Relaxed surfaces of RbCs4Li4Te4 (I4/mmm)

Miller indices refer to the conventional cell with roughly a = 5.0 Å, c = 39.2 Å. A slab's termination, or an adsorbate's site, needn't be the most stable one. Unless it was free, the lattice is the bulk crystal's, which may come from another functional.

A (001) slab (4 Cs, 4 Li, 1 Rb and 4 Te atoms), relaxed in r2SCAN+rVV10 with the first 6 atoms held:
13
Lattice="5.0414 0 0 0 5.0414 0 0 0 33.0363" pbc="T T F"
Cs 2.521 2.521 13.716
Cs 0 0 16.307
Te 2.521 2.521 17.678
Li 2.521 0 19.115
Li 0 2.521 19.115
Te 0 0 20.566
Cs 0 0 8.138
Te 2.521 2.521 9.474
Li 2.521 0 10.913
Li 0 2.521 10.913
Te 0 0 12.341
Cs 2.521 2.521 21.842
Rb 0 0 24.87

A (101) slab (12 Cs, 12 Li, 3 Rb and 12 Te atoms), relaxed in r2SCAN+rVV10:
39
Lattice="5.0414 0 0 -2.5207 19.83 0 0 0 30.6155" pbc="T T F"
Cs 2.521 3.22 8.179
Rb 2.521 18.032 8.456
Te 2.521 7.079 8.979
Li 0 6.053 9.106
Cs 2.521 10.894 9.062
Te 2.521 14.791 9.743
Li 0 13.812 9.978
Te 0 3.873 10.855
Li 2.521 5.29 11.178
Cs 0 8.008 11.737
Te 0 11.82 11.881
Li 2.521 13.272 12.127
Cs 0 16.136 12.41
Cs 2.521 1.957 12.958
Li 0 4.704 13.622
Te 2.521 6.13 13.892
Cs 2.521 10.116 14.154
Li 0 13.019 14.571
Te 2.521 14.472 14.791
Rb 2.521 18.548 15.308
Te 0 2.795 15.825
Li 2.521 4.247 16.045
Cs 0 7.151 16.461
Te 0 11.136 16.724
Li 2.521 12.563 16.994
Cs 0 15.31 17.658
Cs 2.521 1.131 18.205
Li 0 3.995 18.489
Te 2.521 5.446 18.734
Cs 2.521 9.259 18.879
Li 0 11.977 19.437
Te 2.521 13.393 19.76
Li 2.521 3.455 20.638
Te 0 2.475 20.872
Li 2.521 11.214 21.51
Cs 0 6.373 21.554
Te 0 10.188 21.636
Rb 2.521 19.065 22.16
Cs 0 14.046 22.437

A (114) slab (16 Cs, 16 Li, 4 Rb and 16 Te atoms), relaxed in r2SCAN+rVV10 with the first 20 atoms held:
52
Lattice="7.1296 0 0 3.5648 20.9214 0 0 0 29.3517" pbc="T T F"
Cs 7.13 3.169 12.559
Li 1.782 8.851 12.723
Li 5.347 8.851 12.723
Rb 7.13 14.847 13
Li 5.347 20.843 13.278
Li 8.912 20.843 13.278
Cs 3.565 5.605 13.442
Te 7.13 6.893 13.909
Cs 3.565 17.68 14.027
Te 7.13 18.872 14.459
Te 3.565 9.608 14.893
Cs 7.13 10.8 15.325
Te 7.13 0.666 15.443
Cs 3.565 1.954 15.91
Li 1.782 7.637 16.074
Li 5.347 7.637 16.074
Rb 3.565 13.633 16.352
Li 5.347 19.629 16.629
Li 8.912 19.629 16.629
Cs 7.13 4.39 16.793
Cs 7.13 12.981 8.131
Te 3.565 12.159 8.553
Cs 3.565 4.345 8.748
Te 7.13 3.135 8.89
Rb 3.565 15.746 9.446
Li 2.124 10.206 9.762
Li 5.006 10.206 9.762
Cs 7.13 6.832 9.974
Li 1.456 1.233 10.14
Li 5.674 1.233 10.14
Te 3.565 8.014 10.59
Cs 7.13 18.901 10.615
Te 3.565 20.025 11.12
Te 7.13 10.77 11.443
Te 3.565 1.821 11.92
Cs 3.565 12.233 12.267
Cs 7.13 16.247 17.085
Te 3.565 5.737 17.432
Te 3.565 17.71 17.909
Te 7.13 8.455 18.232
Cs 3.565 9.579 18.737
Te 7.13 20.466 18.762
Li 1.456 6.325 19.212
Li 5.674 6.325 19.212
Cs 7.13 0.727 19.378
Li 5.689 18.274 19.59
Li 8.571 18.274 19.59
Rb 7.13 12.734 19.905
Te 7.13 4.424 20.461
Cs 3.565 3.213 20.603
Te 7.13 16.321 20.799
Cs 3.565 15.499 21.22

A (116) slab (16 Cs, 16 Li, 4 Rb and 16 Te atoms), relaxed in r2SCAN+rVV10 with the first 22 atoms held:
52
Lattice="7.1296 0 0 0 22.3885 0 0 0 28.6147" pbc="T T F"
Cs 0 7.502 12.269
Te 0 15.222 12.409
Li 1.782 4.184 12.494
Li 5.347 4.184 12.494
Cs 0 0.944 12.761
Cs 3.565 16.336 13.014
Li 1.782 13.096 13.282
Li 5.347 13.096 13.282
Te 3.565 2.058 13.366
Cs 3.565 9.778 13.507
Te 0 10.982 14.161
Rb 0 18.983 14.454
Te 0 4.595 14.746
Cs 3.565 5.799 15.401
Te 3.565 13.519 15.541
Li 1.782 2.481 15.626
Li 5.347 2.481 15.626
Cs 3.565 21.63 15.893
Cs 0 14.633 16.146
Li 1.782 11.393 16.413
Li 5.347 11.393 16.413
Te 0 0.355 16.498
Rb 0 0.657 8.035
Te 0 8.014 8.621
Cs 3.565 9.253 8.644
Cs 0 17.663 8.924
Te 3.565 16.664 9.305
Li 1.469 5.968 9.568
Li 5.661 5.968 9.568
Cs 3.565 2.633 9.673
Te 0 3.719 10.217
Cs 0 11.448 10.298
Rb 3.565 20.11 10.413
Li 2.064 14.755 10.478
Li 5.066 14.755 10.478
Te 3.565 12.533 11.058
Te 3.565 6.26 11.418
Cs 0 7.99 16.411
Te 3.565 9.28 17.388
Te 3.565 2.996 17.844
Rb 3.565 17.828 17.934
Li 2.073 0.771 18.439
Li 5.057 0.771 18.439
Cs 0 4.063 18.632
Te 0 11.817 18.604
Li 1.442 9.57 19.179
Li 5.687 9.57 19.179
Cs 3.565 12.938 19.319
Te 3.565 21.173 19.543
Cs 0 20.168 19.733
Te 0 7.497 20.107
Cs 3.565 6.347 20.186

A (001) slab (8 Cs, 8 Li, 2 Rb and 8 Te atoms), relaxed in r2SCAN+rVV10:
26
Lattice="5.0414 0 0 0 10.0828 0 0 0 36.0491" pbc="T T F"
Rb 0 0 8.49
Cs 2.521 2.654 11.142
Cs 2.521 7.429 11.141
Te 0 10.082 12.372
Te 0 5.042 12.598
Li 0 2.496 13.926
Li 0 7.586 13.928
Li 2.521 10.081 13.862
Li 2.521 5.043 13.99
Te 2.521 2.487 15.355
Te 2.521 7.595 15.363
Cs 0 5.041 16.719
Cs 0 0.001 16.752
Cs 2.521 2.52 19.297
Cs 2.521 7.563 19.33
Te 0 0.034 20.694
Te 0 5.008 20.686
Li 2.521 0.024 22.124
Li 2.521 5.017 22.121
Li 0 7.56 22.06
Li 0 2.522 22.187
Te 2.521 7.561 23.452
Te 2.521 2.522 23.677
Cs 0 5.174 24.909
Cs 0 9.95 24.907
Rb 2.521 2.521 27.559

A (116) slab (32 Cs, 32 Li, 8 Rb and 32 Te atoms), relaxed in r2SCAN+rVV10 with the first 46 atoms held:
104
Lattice="14.2592 0 0 0 22.3885 0 0 0 28.9072" pbc="T T F"
Cs 0 7.502 12.269
Cs 7.13 7.502 12.269
Te 0 15.222 12.409
Te 7.13 15.222 12.409
Li 1.782 4.184 12.494
Li 5.347 4.184 12.494
Li 8.912 4.184 12.494
Li 12.477 4.184 12.494
Cs 0 0.944 12.761
Cs 7.13 0.944 12.761
Cs 3.565 16.336 13.014
Cs 10.694 16.336 13.014
Li 1.782 13.096 13.282
Li 5.347 13.096 13.282
Li 8.912 13.096 13.282
Li 12.477 13.096 13.282
Te 3.565 2.058 13.366
Te 10.694 2.058 13.366
Cs 3.565 9.778 13.507
Cs 10.694 9.778 13.507
Te 0 10.982 14.161
Te 7.13 10.982 14.161
Rb 0 18.983 14.454
Rb 7.13 18.983 14.454
Te 0 4.595 14.746
Te 7.13 4.595 14.746
Cs 3.565 5.799 15.401
Cs 10.694 5.799 15.401
Te 3.565 13.519 15.541
Te 10.694 13.519 15.541
Li 1.782 2.481 15.626
Li 5.347 2.481 15.626
Li 8.912 2.481 15.626
Li 12.477 2.481 15.626
Cs 3.565 21.63 15.893
Cs 10.694 21.63 15.893
Cs 0 14.633 16.146
Cs 7.13 14.633 16.146
Li 1.782 11.393 16.413
Li 5.347 11.393 16.413
Li 8.912 11.393 16.413
Li 12.477 11.393 16.413
Te 0 0.355 16.498
Te 7.13 0.355 16.498
Cs 0 8.075 16.638
Cs 7.13 8.075 16.638
Rb 0 0.632 8.141
Te 0 8.003 8.618
Te 7.13 8.044 8.628
Cs 3.56 9.233 8.636
Cs 10.699 9.233 8.636
Cs 0 17.62 8.768
Cs 7.13 17.788 9.242
Te 3.569 16.704 9.328
Te 10.69 16.704 9.328
Cs 3.682 2.602 9.628
Cs 10.577 2.602 9.628
Li 1.465 5.949 9.57
Li 12.794 5.949 9.57
Li 5.668 5.991 9.595
Li 8.591 5.991 9.595
Te 0 3.693 10.207
Te 7.13 3.792 10.309
Cs 0 11.431 10.294
Cs 7.13 11.451 10.285
Li 2.061 14.772 10.478
Li 5.06 14.759 10.471
Li 9.199 14.759 10.471
Li 12.198 14.772 10.478
Rb 3.352 20.072 10.671
Rb 10.908 20.072 10.671
Te 3.561 12.542 11.06
Te 10.698 12.542 11.06
Te 3.548 6.27 11.422
Te 10.712 6.27 11.422
Te 3.582 9.308 17.485
Te 10.677 9.308 17.485
Te 3.568 3.035 17.847
Te 10.691 3.035 17.847
Rb 3.778 17.894 18.236
Rb 10.481 17.894 18.236
Li 2.07 0.818 18.437
Li 5.069 0.806 18.429
Li 9.191 0.806 18.429
Li 12.19 0.818 18.437
Cs 0 4.127 18.622
Cs 7.13 4.146 18.614
Te 0 11.785 18.598
Te 7.13 11.884 18.7
Li 1.462 9.586 19.313
Li 5.664 9.628 19.337
Li 8.595 9.628 19.337
Li 12.798 9.586 19.313
Cs 3.447 12.975 19.279
Cs 10.812 12.975 19.279
Te 3.56 21.262 19.579
Te 10.699 21.262 19.579
Cs 0 20.178 19.665
Cs 7.13 20.346 20.139
Cs 3.57 6.344 20.271
Cs 10.689 6.344 20.271
Te 0 7.533 20.28
Te 7.13 7.574 20.289
Rb 7.13 14.945 20.767

A (102) slab (20 Cs, 20 Li, 5 Rb and 20 Te atoms), relaxed in r2SCAN+rVV10 with the first 25 atoms held:
65
Lattice="5.0414 0 0 0 40.6099 0 0 0 29.5345" pbc="T T F"
Cs 2.521 8.904 12.647
Te 2.521 30.536 12.987
Cs 0 20.72 13.074
Li 0 11.624 13.344
Li 0 31.928 13.344
Te 0 1.643 13.388
Li 2.521 3.049 13.749
Te 2.521 13.029 13.704
Li 2.521 23.354 13.749
Cs 2.521 34.562 14.019
Te 0 24.746 14.105
Cs 0 5.768 14.446
Rb 2.521 17.176 14.767
Cs 0 28.583 15.089
Te 0 9.606 15.429
Cs 2.521 40.399 15.515
Li 2.521 10.998 15.786
Te 2.521 21.322 15.83
Li 2.521 31.303 15.786
Te 0 32.708 16.146
Li 0 2.423 16.19
Li 0 22.728 16.19
Te 2.521 3.815 16.547
Cs 0 13.631 16.461
Cs 2.521 25.447 16.887
Cs 0 22.683 7.984
Te 0 3.132 8.716
Li 2.521 3.937 9.242
Cs 0 6.944 9.371
Te 0 26.143 9.432
Li 2.521 25.114 9.509
Rb 0 36.756 9.619
Rb 2.521 19.016 9.685
Cs 0 29.93 10.065
Cs 2.521 0.832 10.507
Te 0 10.871 10.613
Te 2.521 22.627 10.82
Li 2.521 11.746 11.144
Te 0 33.668 11.116
Cs 0 14.633 11.279
Li 2.521 32.685 11.265
Li 0 3.71 11.374
Li 0 24.092 11.38
Te 2.521 5.227 11.774
Cs 2.521 26.862 12.289
Cs 2.521 7.489 17.245
Te 2.521 29.125 17.761
Li 0 10.26 18.155
Li 0 30.642 18.161
Li 2.521 1.667 18.27
Cs 0 19.718 18.255
Te 0 0.684 18.419
Li 2.521 22.605 18.391
Te 2.521 11.724 18.715
Te 0 23.481 18.921
Cs 2.521 33.52 19.028
Cs 0 4.422 19.469
Rb 2.521 15.335 19.849
Rb 0 38.205 19.915
Li 2.521 9.237 20.026
Te 0 8.209 20.103
Cs 0 27.407 20.163
Li 2.521 30.415 20.292
Te 0 31.22 20.819
Cs 0 11.668 21.551

A (102) slab (32 Cs, 32 Li, 8 Rb and 32 Te atoms), relaxed in r2SCAN+rVV10 with the first 20 atoms held:
104
Lattice="5.0414 0 0 0 40.6099 0 0 0 36.8598" pbc="T T F"
Te 2.521 3.815 16.547
Cs 0 13.631 16.461
Cs 2.521 25.447 16.887
Rb 0 36.855 17.209
Cs 2.521 7.652 17.531
Te 2.521 29.285 17.871
Cs 0 19.468 17.957
Li 0 10.372 18.228
Li 0 30.677 18.228
Te 0 0.391 18.272
Li 2.521 1.797 18.632
Te 2.521 11.778 18.588
Li 2.521 22.102 18.632
Cs 2.521 33.31 18.903
Te 0 23.494 18.989
Cs 0 4.517 19.329
Rb 2.521 15.924 19.651
Cs 0 27.331 19.972
Te 0 8.354 20.313
Cs 2.521 39.147 20.399
Cs 0 22.711 8.009
Te 0 3.118 8.655
Li 2.521 3.954 9.152
Cs 0 6.932 9.321
Li 2.521 25.158 9.508
Te 0 26.203 9.456
Rb 2.521 19.025 9.677
Cs 0 30.052 10.035
Cs 2.521 0.93 10.469
Te 0 10.653 10.684
Te 2.521 22.682 10.848
Cs 0 14.397 10.998
Li 2.521 11.541 11.222
Li 0 3.725 11.324
Li 2.521 32.833 11.345
Te 0 33.833 11.273
Li 0 24.12 11.396
Rb 0 37.383 11.448
Te 2.521 5.173 11.71
Cs 2.521 26.863 12.289
Cs 2.521 8.688 12.812
Te 2.521 30.54 12.948
Cs 0 20.713 13.082
Te 0 1.686 13.355
Li 0 11.544 13.352
Li 0 31.943 13.357
Te 2.521 13.099 13.593
Li 2.521 3.066 13.675
Li 2.521 23.379 13.786
Cs 2.521 34.655 14.142
Te 0 24.747 14.15
Rb 2.521 16.731 14.368
Cs 0 5.76 14.477
Cs 0 28.622 15.116
Cs 2.521 40.393 15.393
Te 0 9.664 15.48
Li 2.521 11.005 15.816
Te 2.521 21.383 15.826
Li 2.521 31.305 15.79
Li 0 2.424 16.148
Te 0 32.669 16.141
Li 0 22.729 16.206
Li 2.521 9.745 20.711
Te 2.521 20.11 20.719
Li 2.521 30.05 20.653
Li 0 1.164 21.044
Te 0 31.396 21.034
Li 0 21.474 21.07
Te 2.521 2.505 21.38
Cs 0 12.386 21.466
Cs 2.521 24.157 21.743
Cs 2.521 6.409 22.383
Rb 0 36.048 22.491
Cs 0 18.124 22.718
Te 2.521 28.032 22.709
Li 0 29.4 23.074
Li 0 9.103 23.185
Te 0 39.68 23.267
Li 2.521 0.624 23.508
Te 2.521 10.483 23.504
Li 2.521 20.835 23.503
Cs 2.521 32.066 23.778
Te 0 22.239 23.912
Cs 0 3.481 24.048
Cs 0 25.915 24.571
Te 0 6.996 25.15
Rb 2.521 15.396 25.412
Li 2.521 8.444 25.536
Li 0 19.946 25.515
Li 2.521 28.658 25.464
Li 0 0.628 25.638
Te 2.521 18.946 25.587
Cs 2.521 38.381 25.861
Te 0 30.097 26.012
Te 2.521 1.516 26.176
Cs 0 11.239 26.391
Cs 2.521 22.727 26.825
Rb 0 33.754 27.182
Te 2.521 26.576 27.404
Li 0 27.621 27.352
Cs 2.521 5.237 27.539
Li 0 8.215 27.708
Te 2.521 9.051 28.205
Cs 2.521 30.068 28.85

A (100) slab (20 Cs, 20 Li, 5 Rb and 20 Te atoms), relaxed in r2SCAN+rVV10 with the first 13 atoms held:
65
Lattice="5.0414 0 0 0 39.3383 0 0 0 26.4628" pbc="T T F"
Cs 2.521 3.013 13.231
Li 0 5.732 13.231
Te 2.521 7.169 13.231
Cs 2.521 11.13 13.231
Li 0 13.938 13.231
Te 2.521 15.389 13.231
Rb 2.521 19.669 13.231
Te 2.521 23.95 13.231
Li 0 25.401 13.231
Cs 2.521 28.208 13.231
Te 2.521 32.17 13.231
Li 0 33.607 13.231
Cs 2.521 36.325 13.231
Rb 2.521 19.669 7.779
Cs 2.521 3.487 7.939
Cs 2.521 35.851 7.939
Cs 2.521 11.371 7.971
Cs 2.521 27.967 7.971
Te 2.521 7.362 8.337
Te 2.521 15.513 8.26
Te 2.521 23.825 8.26
Te 2.521 31.976 8.337
Li 0 14.49 8.52
Li 0 24.848 8.52
Li 0 6.335 8.65
Li 0 33.003 8.65
Rb 0 0 10.427
Te 0 4.307 10.631
Te 0 12.537 10.644
Te 0 26.801 10.644
Te 0 35.031 10.631
Li 2.521 5.852 10.731
Li 2.521 14.058 10.69
Li 2.521 25.28 10.69
Li 2.521 33.487 10.731
Cs 0 16.868 10.809
Cs 0 22.471 10.809
Cs 0 8.751 10.859
Cs 0 30.587 10.859
Cs 0 8.751 15.604
Cs 0 30.587 15.604
Li 2.521 5.852 15.732
Cs 0 16.868 15.654
Cs 0 22.471 15.654
Li 2.521 33.487 15.732
Te 0 4.307 15.832
Te 0 12.537 15.819
Li 2.521 14.058 15.772
Li 2.521 25.28 15.772
Te 0 26.801 15.819
Te 0 35.031 15.832
Rb 0 0 16.036
Li 0 6.335 17.813
Li 0 33.003 17.813
Li 0 14.49 17.942
Li 0 24.848 17.942
Te 2.521 7.362 18.126
Te 2.521 31.976 18.126
Te 2.521 15.513 18.203
Te 2.521 23.825 18.203
Cs 2.521 3.487 18.524
Cs 2.521 11.371 18.492
Cs 2.521 27.967 18.492
Cs 2.521 35.851 18.524
Rb 2.521 19.669 18.684

A (118) slab (16 Cs, 16 Li, 4 Rb and 16 Te atoms), relaxed in r2SCAN+rVV10 with the first 18 atoms held:
52
Lattice="7.1296 0 0 3.5648 24.294 0 0 0 28.1678" pbc="T T F"
Cs 7.13 20.746 11.88
Te 3.565 15.206 12.267
Rb 7.13 9.648 12.641
Te 3.565 4.09 13.015
Cs 3.565 22.844 13.401
Li 1.782 1.869 13.606
Li 5.347 1.869 13.606
Cs 7.13 5.116 13.759
Te 7.13 17.544 13.962
Te 7.13 23.953 14.206
Cs 3.565 12.087 14.409
Li 5.347 15.334 14.562
Li 8.912 15.334 14.562
Cs 3.565 18.653 14.767
Te 7.13 13.113 15.153
Rb 3.565 7.555 15.527
Te 7.13 1.997 15.901
Cs 7.13 20.751 16.287
Te 7.13 21.75 8.346
Cs 3.565 16.347 8.521
Cs 3.565 22.948 8.525
Li 5.679 19.583 9.038
Li 8.58 19.583 9.038
Te 7.13 17.281 9.424
Rb 3.565 12.027 10.046
Cs 3.565 7.135 10.122
Te 7.13 6.105 10.289
Cs 3.565 0.668 10.418
Te 3.565 19.626 10.889
Li 1.485 3.967 11.031
Li 5.644 3.967 11.031
Te 7.13 1.648 11.337
Cs 7.13 14.17 11.49
Li 5.353 17.417 11.666
Li 8.906 17.417 11.666
Li 5.353 24.08 16.502
Li 8.906 24.08 16.502
Cs 3.565 3.033 16.677
Te 3.565 15.555 16.831
Li 2.08 13.236 17.136
Li 5.05 13.236 17.136
Te 3.565 21.871 17.278
Cs 7.13 16.535 17.75
Te 3.565 11.098 17.879
Cs 7.13 10.069 18.045
Rb 7.13 5.176 18.121
Te 7.13 24.216 18.743
Li 5.679 21.914 19.129
Li 8.58 21.914 19.129
Cs 7.13 0.856 19.647
Cs 3.565 18.549 19.643
Te 7.13 19.747 19.822

A (118) slab (32 Cs, 32 Li, 8 Rb and 32 Te atoms), relaxed in r2SCAN+rVV10 with the first 46 atoms held:
104
Lattice="14.2592 0 0 3.5648 24.294 0 0 0 27.9246" pbc="T T F"
Cs 7.13 11.104 11.837
Cs 14.259 11.104 11.837
Li 5.347 14.423 12.041
Li 8.912 14.423 12.041
Li 12.477 14.423 12.041
Li 16.042 14.423 12.041
Cs 7.13 17.67 12.194
Cs 14.259 17.67 12.194
Te 3.565 5.804 12.398
Te 10.694 5.804 12.398
Te 3.565 12.213 12.641
Te 10.694 12.213 12.641
Cs 7.13 0.347 12.845
Cs 14.259 0.347 12.845
Li 1.782 3.594 12.997
Li 5.347 3.594 12.997
Li 8.912 3.594 12.997
Li 12.477 3.594 12.997
Cs 7.13 6.913 13.202
Cs 14.259 6.913 13.202
Te 3.565 1.373 13.589
Te 10.694 1.373 13.589
Rb 3.565 20.109 13.962
Rb 10.694 20.109 13.962
Te 7.13 14.551 14.336
Te 14.259 14.551 14.336
Cs 3.565 9.011 14.723
Cs 10.694 9.011 14.723
Li 5.347 12.33 14.927
Li 8.912 12.33 14.927
Li 12.477 12.33 14.927
Li 16.042 12.33 14.927
Cs 3.565 15.578 15.08
Cs 10.694 15.578 15.08
Te 7.13 3.712 15.284
Te 14.259 3.712 15.284
Te 7.13 10.121 15.527
Te 14.259 10.121 15.527
Cs 7.13 22.549 15.731
Cs 14.259 22.549 15.731
Li 1.782 1.502 15.883
Li 5.347 1.502 15.883
Li 8.912 1.502 15.883
Li 12.477 1.502 15.883
Cs 3.565 4.821 16.088
Cs 10.694 4.821 16.088
Rb 14.259 0.652 8.191
Cs 3.565 19.487 8.156
Te 7.139 18.591 8.568
Te 14.251 18.588 8.567
Cs 10.695 19.613 8.605
Cs 10.692 13.248 8.929
Cs 3.567 13.257 8.933
Li 5.686 16.467 9.379
Li 8.581 16.459 9.372
Li 12.808 16.457 9.372
Li 15.703 16.465 9.379
Te 14.259 7.838 9.66
Te 7.13 7.874 9.664
Te 7.131 14.205 9.8
Te 14.258 14.201 9.799
Cs 3.679 2.372 9.959
Cs 10.58 2.37 9.959
Cs 3.561 8.986 10.096
Cs 10.698 8.982 10.093
Li 1.484 5.703 10.4
Li 5.658 5.735 10.415
Li 8.6 5.734 10.415
Li 12.776 5.703 10.399
Rb 6.919 21.711 10.377
Rb 14.47 21.709 10.376
Te 14.259 3.4 10.684
Te 7.13 3.469 10.783
Te 3.564 16.598 11.176
Te 10.695 16.581 11.191
Te 3.564 23.638 16.733
Te 10.695 23.621 16.748
Te 3.565 12.455 17.142
Te 10.695 12.524 17.241
Li 2.094 10.191 17.51
Li 5.037 10.19 17.509
Li 9.21 10.222 17.525
Li 12.178 10.222 17.525
Rb 7.34 18.508 17.548
Rb 14.048 18.51 17.549
Cs 7.134 6.938 17.828
Cs 14.255 6.942 17.831
Cs 7.015 13.553 17.966
Cs 14.374 13.554 17.966
Te 3.563 1.72 18.125
Te 10.696 1.724 18.126
Te 3.564 8.051 18.26
Te 10.695 8.087 18.265
Li 8.574 23.751 18.546
Li 12.815 23.754 18.546
Li 5.679 23.759 18.553
Li 15.71 23.762 18.553
Cs 7.127 2.668 18.992
Cs 14.262 2.676 18.996
Cs 3.564 20.605 19.319
Te 7.121 21.628 19.357
Te 14.268 21.631 19.358
Rb 10.694 15.273 19.733
Cs 10.695 20.731 19.768

A (110) slab (12 Cs, 12 Li, 3 Rb and 12 Te atoms), relaxed in r2SCAN+rVV10:
39
Lattice="7.1296 0 0 -3.5648 19.6691 0 0 0 27.0744" pbc="T T F"
Li 1.721 5.725 8.85
Li -1.843 13.944 8.85
Rb 0.175 0 9.67
Cs 3.755 3.037 9.87
Cs -0.215 8.514 9.897
Cs 3.349 11.155 9.897
Cs 0.191 16.632 9.87
Te 0.111 4.112 10.032
Te 3.437 7.229 10.038
Te -0.127 12.44 10.038
Te 3.675 15.557 10.032
Li 5.356 5.677 11.787
Li 1.791 13.992 11.787
Li 1.777 5.675 11.855
Li -1.788 13.994 11.855
Rb 3.627 0 13.537
Cs 0.05 2.824 13.537
Te 3.612 4.193 13.537
Te -0.05 7.161 13.537
Cs 3.514 8.57 13.537
Cs -0.051 11.099 13.537
Te 3.515 12.508 13.537
Te 0.047 15.476 13.537
Cs 3.615 16.845 13.537
Li 1.777 5.675 15.219
Li -1.788 13.994 15.219
Li 5.356 5.677 15.288
Li 1.791 13.992 15.288
Te 0.111 4.112 17.042
Te 3.437 7.229 17.036
Te -0.127 12.44 17.036
Te 3.675 15.557 17.042
Cs 3.755 3.037 17.205
Cs -0.215 8.514 17.177
Cs 3.349 11.155 17.177
Cs 0.191 16.632 17.205
Rb 0.175 0 17.405
Li 1.721 5.725 18.224
Li -1.843 13.944 18.224
